Relaxed structures: P6/mmm LaCu2(10-11) on Pmc21 AlGaN2(110) [wurtzite (10-10)]

3 cells of LaCu2(10-11) on 2 of AlGaN2(110), with [01-1-1] along [1-11]; the film is strained by −2.3% and −4.8% in the plane and +5.4% along its normal. The learned potential PET-MAD placed the film on the substrate, for up to three pairs of terminations. DFT then relaxed up to 6 Å on each side of the interface, with the rest of the substrate held and the rest of the film rigid, and the same atoms of each slab alone.

The interface (28 Al, 30 Cu, 28 Ga, 15 La and 56 N atoms), relaxed in r2SCAN+rVV10:
157
Lattice="5.0877 6.2776 0 -5.0877 6.2776 0 0 0 44.8" pbc="T T F"
N 0.598 3.94 7.035
N -4.424 7.01 7.037
N 0.664 7.01 7.037
N 0.597 10.217 7.035
Ga -2.696 3.917 7.259
Ga 2.391 3.917 7.259
Al -2.677 7.046 7.259
Al 2.41 7.046 7.259
Ga 0.029 2.321 7.811
N -1.869 5.51 7.85
Al 0.021 5.492 7.818
N 3.219 5.51 7.85
Ga 0.029 8.599 7.811
Al 0.021 11.77 7.818
N -1.926 8.59 7.911
N 3.162 8.59 7.911
N 0.655 2.307 9.732
N 0.578 5.511 9.691
N 0.655 8.585 9.732
N 0.578 11.789 9.691
Ga -2.564 5.49 9.751
Ga 2.524 5.49 9.751
Al -2.553 8.614 9.752
Al 2.534 8.614 9.752
Al 0.013 0.778 10.602
N -1.951 3.882 10.629
Ga 0.016 3.901 10.605
N 3.137 3.882 10.629
N -1.885 7.082 10.593
Al 0.013 7.056 10.602
N 3.203 7.082 10.593
Ga 0.016 10.179 10.605
N 0.58 0.807 12.408
Al -2.544 3.908 12.429
N 0.655 3.876 12.448
Al 2.544 3.908 12.429
Ga -2.546 7.059 12.422
N 0.58 7.085 12.408
Ga 2.542 7.059 12.422
N 0.655 10.154 12.448
Al 0 2.348 13.331
N -1.889 2.38 13.313
Ga -0.002 5.475 13.338
Al 0 8.626 13.331
N -1.889 8.658 13.313
Ga -0.002 11.752 13.338
N -1.963 5.449 13.353
N 3.124 5.449 13.353
N 0.58 2.379 15.127
Al -2.544 5.481 15.149
Al 2.544 5.481 15.149
Ga -2.546 8.631 15.142
Ga 2.542 8.632 15.142
N 0.58 8.657 15.127
N 0.655 5.448 15.168
N 0.655 11.726 15.168
N -1.889 3.952 16.032
N 3.199 3.952 16.032
Ga -0.002 0.769 16.058
Al 0 3.92 16.051
N -1.963 7.022 16.073
Ga -0.002 7.047 16.058
N 3.124 7.022 16.073
Al 0 10.198 16.051
N 0.58 3.951 17.847
N 0.58 10.229 17.847
Ga -2.546 3.926 17.862
Ga 2.542 3.926 17.862
N -4.433 7.02 17.888
N 0.655 7.02 17.888
Al -2.544 7.053 17.869
Al 2.544 7.053 17.869
Ga -0.002 2.341 18.778
N -1.889 5.524 18.752
Al 0 5.492 18.771
N 3.199 5.524 18.752
N -1.963 8.594 18.792
Ga -0.002 8.619 18.778
N 3.124 8.594 18.792
Al 0 11.77 18.771
N 0.651 2.329 20.606
Ga -2.543 5.504 20.587
N 0.573 5.524 20.583
Ga 2.529 5.496 20.561
Al -2.546 8.628 20.59
N 0.64 8.602 20.626
Al 2.531 8.633 20.571
N 0.587 11.798 20.562
N 3.206 7.097 21.415
Al 0.012 0.785 21.48
N -1.967 3.881 21.488
Ga -0.012 3.913 21.524
N 3.121 3.906 21.485
N -1.904 7.102 21.473
Al -0.024 7.065 21.509
Ga -0.01 10.216 21.523
Ga 2.54 7.069 23.193
N 0.577 0.82 23.27
Al -2.55 3.896 23.28
Al 2.543 3.96 23.274
Ga -2.557 7.081 23.328
N 0.589 7.098 23.317
N 0.65 3.879 23.375
N 0.644 10.217 23.372
N -1.939 5.445 24.134
N -1.881 8.707 24.145
Al -0.06 2.33 24.221
N 3.087 5.494 24.221
N 3.149 8.645 24.204
Al -0.007 8.659 24.207
Ga 0.026 5.494 24.336
Ga -0.033 11.816 24.38
La 2.679 7.103 26.14
La -2.394 9.337 26.342
Cu 0.572 0.838 26.409
La -2.371 4.93 26.355
Cu 0.583 9.141 26.728
Cu 0.567 5.106 26.75
Cu -0.165 2.868 27.442
Cu -0.458 7.14 27.45
Cu -0.168 11.358 27.453
Cu -2.912 7.131 28.478
Cu 2.27 5.055 28.628
Cu 2.277 9.197 28.629
Cu 1.396 2.939 29.642
Cu -3.697 5.042 29.628
La -0.721 5.018 29.598
Cu 1.357 7.124 29.595
La 4.354 7.132 29.568
La -0.722 9.228 29.595
Cu 0.013 2.937 31.731
Cu 0.013 7.122 31.731
Cu 0.013 11.308 31.731
La 2.145 5.03 32.215
La -2.943 7.123 32.215
La 2.145 9.215 32.215
Cu -0.812 5.029 32.698
Cu 4.275 7.121 32.698
Cu -0.812 9.214 32.698
Cu -2.368 5.026 34.677
Cu 2.719 7.119 34.677
Cu -2.368 9.211 34.677
La -0.237 2.93 34.839
La -0.237 7.115 34.839
La -0.237 11.3 34.839
Cu 1.935 5.026 35.767
Cu -3.153 7.118 35.767
Cu 1.935 9.211 35.767
Cu -0.204 0.838 37.093
Cu -0.203 5.023 37.093
Cu -0.204 9.208 37.093
Cu -1.239 2.93 37.609
Cu 3.848 5.023 37.609
Cu -1.239 7.115 37.609
La 1.846 2.931 37.91
La -3.242 5.024 37.91
La 1.846 7.116 37.91

The strained slab of P6/mmm LaCu2(10-11) alone (30 Cu and 15 La atoms), relaxed in r2SCAN+rVV10:
45
Lattice="5.0877 6.2776 0 -5.0877 6.2776 0 0 0 25.6" pbc="T T F"
La 2.305 2.975 7.063
La -2.782 5.067 7.064
La 2.305 7.162 7.064
Cu 0.305 0.882 7.35
Cu 0.305 5.068 7.35
Cu 0.305 9.253 7.351
Cu -0.76 2.975 7.833
Cu -0.762 7.16 7.83
Cu -0.763 11.345 7.829
Cu 2.189 5.067 9.216
Cu -2.898 7.159 9.216
Cu 2.19 9.253 9.217
La -0.737 5.068 10.141
La 4.35 7.159 10.141
La -0.738 9.253 10.141
Cu 1.395 2.975 10.293
Cu -3.691 5.067 10.296
Cu 1.395 7.16 10.294
Cu -0.121 2.974 12.31
Cu -0.121 7.16 12.31
Cu -0.121 11.345 12.31
La 2.01 5.067 12.794
La -3.077 7.16 12.794
La 2.01 9.252 12.794
Cu -0.947 5.066 13.277
Cu 4.141 7.158 13.277
Cu -0.947 9.251 13.277
Cu -2.503 5.063 15.256
Cu 2.585 7.156 15.256
Cu -2.503 9.248 15.256
La -0.372 2.967 15.417
La -0.372 7.152 15.417
La -0.372 11.337 15.417
Cu 1.8 5.063 16.346
Cu -3.287 7.155 16.346
Cu 1.801 9.248 16.346
Cu -0.338 0.875 17.672
Cu -0.338 5.06 17.672
Cu -0.338 9.245 17.672
Cu -1.374 2.967 18.188
Cu 3.714 5.06 18.188
Cu -1.374 7.152 18.188
La 1.712 2.968 18.489
La -3.376 5.061 18.489
La 1.712 7.153 18.489
